Relaxed structures from a DFT study of these cases:
- hydridodimethylaluminium adsorbed on methylated amorphous SiO2 (a model of SiOCH), with 2.8 Si-CH3 and 1.4 OH per nm²
- the reaction O-H* + AlHMe2 → O-AlMe2* + H2 (AlHMe2 = hydridodimethylaluminium) on methylated amorphous SiO2 (a model of SiOCH), with 2.8 Si-CH3 and 1.4 OH per nm²
- the reaction O-H* + AlHMe2 → O-AlHMe* + CH4 (AlHMe2 = hydridodimethylaluminium) on methylated amorphous SiO2 (a model of SiOCH), with 2.8 Si-CH3 and 1.4 OH per nm²

They can include metastable forms and reference structures, such as a clean host or a free molecule. Learned potentials proposed many of the starting structures, and made any amorphous part.

A slab (AlC6H25O56Si29), relaxed in r2SCAN+rVV10 with the first 34 atoms held:
117
Lattice="12.0481 0 0 -0.1842 12.0409 0 0 0 30" pbc="T T F"
H 6.495 8.504 6
H 1.397 2.37 6.221
H 5.891 4.253 6.189
H 11.44 11.547 6.236
O 0.269 11.59 6.618
O 0.771 2.226 6.933
O 8.161 3.645 7.092
H 10.634 4.226 7.212
Si 6.606 3.958 7.436
Si 6.571 8.685 7.449
Si 0.771 0.764 7.654
O 7.192 10.182 7.744
H 2.94 4.14 7.884
Si 9.444 3.98 8.027
O 5.941 2.668 8.148
O 7.549 7.546 8.092
O 5.076 8.57 8.086
O 2.237 0.405 8.21
O 6.488 5.182 8.481
O 9.145 0.083 8.704
O 11.695 0.874 8.784
O 9.067 5.368 8.81
O 3.884 10.753 8.875
O 9.703 2.679 8.951
Si 7.654 6.183 8.968
Si 7.948 10.878 9
Si 3.326 0.06 9.346
Si 10.2 1.178 9.301
Si 4.285 9.267 9.312
O 8.806 9.659 9.647
O 2.968 8.441 9.835
O 6.863 11.426 10.101
O 5.329 9.28 10.562
O 2.308 11.819 10.685
Si 3.018 4.299 9.329
O 3.02 5.894 9.463
O 4.473 1.163 9.661
Si 5.366 2.514 9.67
O 4.384 3.744 9.99
O 1.802 3.603 10.147
O 7.307 6.461 10.517
Si 2.853 7.022 10.576
O 6.532 2.625 10.812
O 10.324 1.088 10.903
Si 9.2 9.484 11.215
O 1.408 6.787 11.279
O 11.721 3.266 11.527
O 10.674 10.034 11.495
O 4.136 7.032 11.582
Si 1.292 3.315 11.658
O 9.02 7.968 11.718
Si 7.089 11.467 11.715
Si 10.462 2.338 11.921
O 9.034 3.159 11.863
Si 4.969 8.401 11.918
Si 7.576 2.41 12.038
Si 7.676 7.092 11.951
Si 2.002 0.29 12.132
O 7.934 0.845 12.062
O 8.167 10.346 12.097
O 1.956 1.927 12.206
O 0.316 11.823 12.342
O 6.409 7.962 12.517
O 1.679 4.57 12.643
Si 1.158 6.12 12.742
O 5.858 11.271 12.744
Si 11.422 10.61 12.807
O 3.978 9.247 12.87
O 8.009 5.968 13.038
O 11.696 6.128 13.344
O 0.246 9.349 13.319
O 2.737 11.614 13.259
O 10.761 1.833 13.409
O 7.076 2.757 13.541
H 9.187 3.875 13.736
O 1.929 7.172 13.729
O 10.401 11.258 13.901
Si 3.353 10.279 13.957
Si 1.132 8.471 14.354
Si 5.962 11.249 14.411
Si 10.343 0.723 14.52
O 9.168 4.271 14.618
Si 8.502 5.765 14.577
H 7.064 9.116 14.692
H 8.273 10.394 14.725
O 8.785 1.019 14.838
O 6.229 0.728 14.934
Si 7.386 1.862 14.912
H 2.033 2.422 14.879
Si 11.309 6.462 14.927
O 2.262 9.496 14.881
O 9.721 6.786 14.974
C 7.269 10.128 15.045
O 4.525 10.721 14.951
H 6.228 5.473 15.429
O 0.08 7.815 15.399
H 11.36 4.141 15.637
C 7.102 6.051 15.729
H 6.829 7.108 15.705
O 11.243 0.924 15.815
H 2.691 1.132 15.861
C 2.11 2.06 15.908
H 0.877 4.943 15.961
C 11.839 5.054 16.001
H 7.234 10.126 16.137
H 2.711 2.781 16.468
C 7.234 2.772 16.498
H 6.318 3.362 16.535
Al 0.37 1.776 16.718
H 8.084 3.416 16.703
H 7.353 5.798 16.759
H 11.552 5.213 17.043
H 7.169 2.017 17.284
C 11.9 2.242 18.529
H 10.866 2.596 18.567
H 0.489 3.011 18.97
H 11.95 1.368 19.187

A slab (AlC5H23O56Si29), relaxed in r2SCAN+rVV10 with the first 34 atoms held:
114
Lattice="12.0481 0 0 -0.1842 12.0409 0 0 0 30" pbc="T T F"
H 6.495 8.504 6
H 1.397 2.37 6.221
H 5.891 4.253 6.189
H 11.44 11.547 6.235
O 0.269 11.591 6.618
O 0.771 2.226 6.933
O 8.161 3.645 7.092
H 10.633 4.226 7.212
Si 6.606 3.958 7.436
Si 6.571 8.685 7.449
Si 0.771 0.764 7.654
O 7.192 10.182 7.744
H 2.94 4.14 7.884
Si 9.444 3.98 8.027
O 5.941 2.668 8.148
O 7.549 7.546 8.092
O 5.076 8.57 8.086
O 2.237 0.405 8.21
O 6.488 5.182 8.481
O 9.145 0.083 8.704
O 11.695 0.874 8.784
O 9.067 5.368 8.81
O 3.884 10.753 8.875
O 9.703 2.679 8.951
Si 7.654 6.183 8.968
Si 7.948 10.878 9.001
Si 3.326 0.06 9.346
Si 10.2 1.178 9.301
Si 4.285 9.267 9.312
O 8.806 9.659 9.647
O 2.968 8.441 9.835
O 6.863 11.426 10.101
O 5.329 9.28 10.562
O 2.308 11.819 10.685
Si 3.019 4.299 9.328
O 3.021 5.894 9.461
O 4.472 1.164 9.661
Si 5.366 2.513 9.669
O 4.384 3.745 9.99
O 1.803 3.602 10.146
O 7.307 6.461 10.517
Si 2.853 7.022 10.574
O 6.532 2.624 10.811
O 10.322 1.087 10.903
Si 9.199 9.485 11.216
O 1.407 6.785 11.274
O 11.72 3.266 11.522
O 10.671 10.036 11.503
O 4.135 7.031 11.581
Si 1.29 3.314 11.656
O 9.02 7.968 11.717
Si 7.087 11.468 11.716
Si 10.46 2.34 11.918
O 9.032 3.159 11.861
Si 4.97 8.399 11.918
Si 7.574 2.41 12.038
Si 7.677 7.091 11.951
Si 2.001 0.289 12.133
O 7.932 0.846 12.063
O 8.165 10.346 12.098
O 1.954 1.926 12.208
O 0.315 11.823 12.343
O 6.409 7.96 12.516
O 1.676 4.57 12.641
Si 1.154 6.121 12.737
O 5.856 11.271 12.744
Si 11.421 10.612 12.813
O 3.979 9.245 12.871
O 8.012 5.967 13.037
O 11.691 6.132 13.336
O 0.242 9.349 13.328
O 2.734 11.611 13.259
O 10.76 1.838 13.407
O 7.074 2.759 13.54
H 9.18 3.872 13.734
O 1.927 7.17 13.725
O 10.405 11.265 13.911
Si 3.353 10.276 13.957
Si 1.131 8.466 14.356
Si 5.96 11.25 14.411
Si 10.34 0.732 14.521
O 9.169 4.268 14.616
Si 8.502 5.763 14.578
H 7.07 9.12 14.681
H 8.272 10.403 14.736
O 8.782 1.022 14.836
O 6.226 0.73 14.932
Si 7.382 1.865 14.913
H 2.067 2.459 14.872
Si 11.31 6.454 14.923
O 2.264 9.489 14.88
O 9.723 6.78 14.978
C 7.267 10.129 15.045
O 4.523 10.72 14.951
H 6.231 5.455 15.429
O 0.084 7.803 15.402
H 11.391 4.122 15.561
C 7.097 6.049 15.723
H 6.812 7.102 15.681
O 11.239 0.952 15.816
H 2.663 1.118 15.826
C 2.122 2.068 15.892
H 0.889 4.941 15.945
C 11.848 5.027 15.971
H 7.224 10.116 16.137
H 2.746 2.75 16.476
C 7.233 2.772 16.5
H 6.308 3.347 16.548
Al 0.371 1.827 16.681
H 8.075 3.428 16.698
H 7.347 5.815 16.758
H 11.539 5.143 17.011
H 7.19 2.014 17.286
H 12.003 2.251 18.144

A slab (AlC5H23O56Si29), relaxed in r2SCAN+rVV10 with the first 34 atoms held:
114
Lattice="12.0481 0 0 -0.1842 12.0409 0 0 0 30" pbc="T T F"
H 6.495 8.504 6
H 1.397 2.37 6.221
H 5.891 4.253 6.189
H 11.44 11.547 6.236
O 0.269 11.59 6.618
O 0.771 2.226 6.933
O 8.161 3.645 7.092
H 10.634 4.226 7.212
Si 6.606 3.958 7.436
Si 6.571 8.685 7.449
Si 0.771 0.764 7.654
O 7.192 10.182 7.744
H 2.94 4.14 7.884
Si 9.444 3.98 8.027
O 5.941 2.668 8.148
O 7.549 7.546 8.092
O 5.076 8.57 8.086
O 2.237 0.405 8.21
O 6.488 5.182 8.481
O 9.145 0.083 8.704
O 11.695 0.874 8.784
O 9.067 5.368 8.81
O 3.884 10.753 8.875
O 9.703 2.679 8.951
Si 7.654 6.183 8.968
Si 7.948 10.878 9.001
Si 3.326 0.06 9.347
Si 10.2 1.178 9.301
Si 4.285 9.267 9.312
O 8.806 9.659 9.647
O 2.968 8.441 9.835
O 6.863 11.426 10.101
O 5.329 9.28 10.562
O 2.308 11.819 10.685
Si 3.018 4.299 9.329
O 3.019 5.894 9.463
O 4.473 1.163 9.662
Si 5.367 2.514 9.67
O 4.384 3.745 9.99
O 1.802 3.602 10.146
O 7.308 6.461 10.517
Si 2.852 7.022 10.576
O 6.533 2.625 10.812
O 10.325 1.088 10.903
Si 9.2 9.484 11.215
O 1.408 6.786 11.28
O 11.722 3.267 11.527
O 10.674 10.034 11.495
O 4.135 7.032 11.582
Si 1.293 3.315 11.657
O 9.02 7.968 11.718
Si 7.089 11.468 11.716
Si 10.463 2.339 11.921
O 9.035 3.159 11.863
Si 4.97 8.4 11.918
Si 7.576 2.41 12.038
Si 7.677 7.091 11.952
Si 2.002 0.291 12.132
O 7.934 0.846 12.062
O 8.168 10.347 12.097
O 1.956 1.927 12.207
O 0.316 11.824 12.342
O 6.409 7.962 12.517
O 1.681 4.569 12.644
Si 1.158 6.12 12.744
O 5.859 11.272 12.744
Si 11.423 10.61 12.805
O 3.979 9.247 12.87
O 8.009 5.967 13.038
O 11.697 6.124 13.349
O 0.248 9.349 13.317
O 2.736 11.615 13.259
O 10.762 1.833 13.409
O 7.076 2.757 13.541
H 9.189 3.877 13.736
O 1.929 7.172 13.731
O 10.402 11.257 13.9
Si 3.354 10.279 13.957
Si 1.133 8.471 14.354
Si 5.963 11.249 14.411
Si 10.341 0.723 14.517
O 9.169 4.271 14.619
Si 8.503 5.766 14.578
H 7.063 9.116 14.69
H 8.273 10.392 14.728
O 8.785 1.02 14.84
O 6.23 0.728 14.933
Si 7.385 1.864 14.913
H 2.004 2.501 14.87
Si 11.309 6.463 14.931
O 2.262 9.497 14.879
O 9.721 6.788 14.974
C 7.268 10.127 15.046
O 4.525 10.722 14.95
H 6.228 5.473 15.43
O 0.079 7.818 15.398
H 11.362 4.145 15.661
C 7.103 6.051 15.73
H 6.831 7.108 15.706
O 11.243 0.921 15.814
H 2.734 1.184 15.766
C 2.12 2.085 15.874
H 0.878 4.953 15.969
C 11.84 5.062 16.013
H 7.231 10.122 16.138
H 2.703 2.795 16.466
C 7.232 2.773 16.498
H 6.316 3.363 16.533
Al 0.418 1.696 16.71
H 8.081 3.416 16.706
H 7.354 5.797 16.76
H 11.559 5.234 17.054
H 7.165 2.017 17.285
H 0.068 1.957 18.227
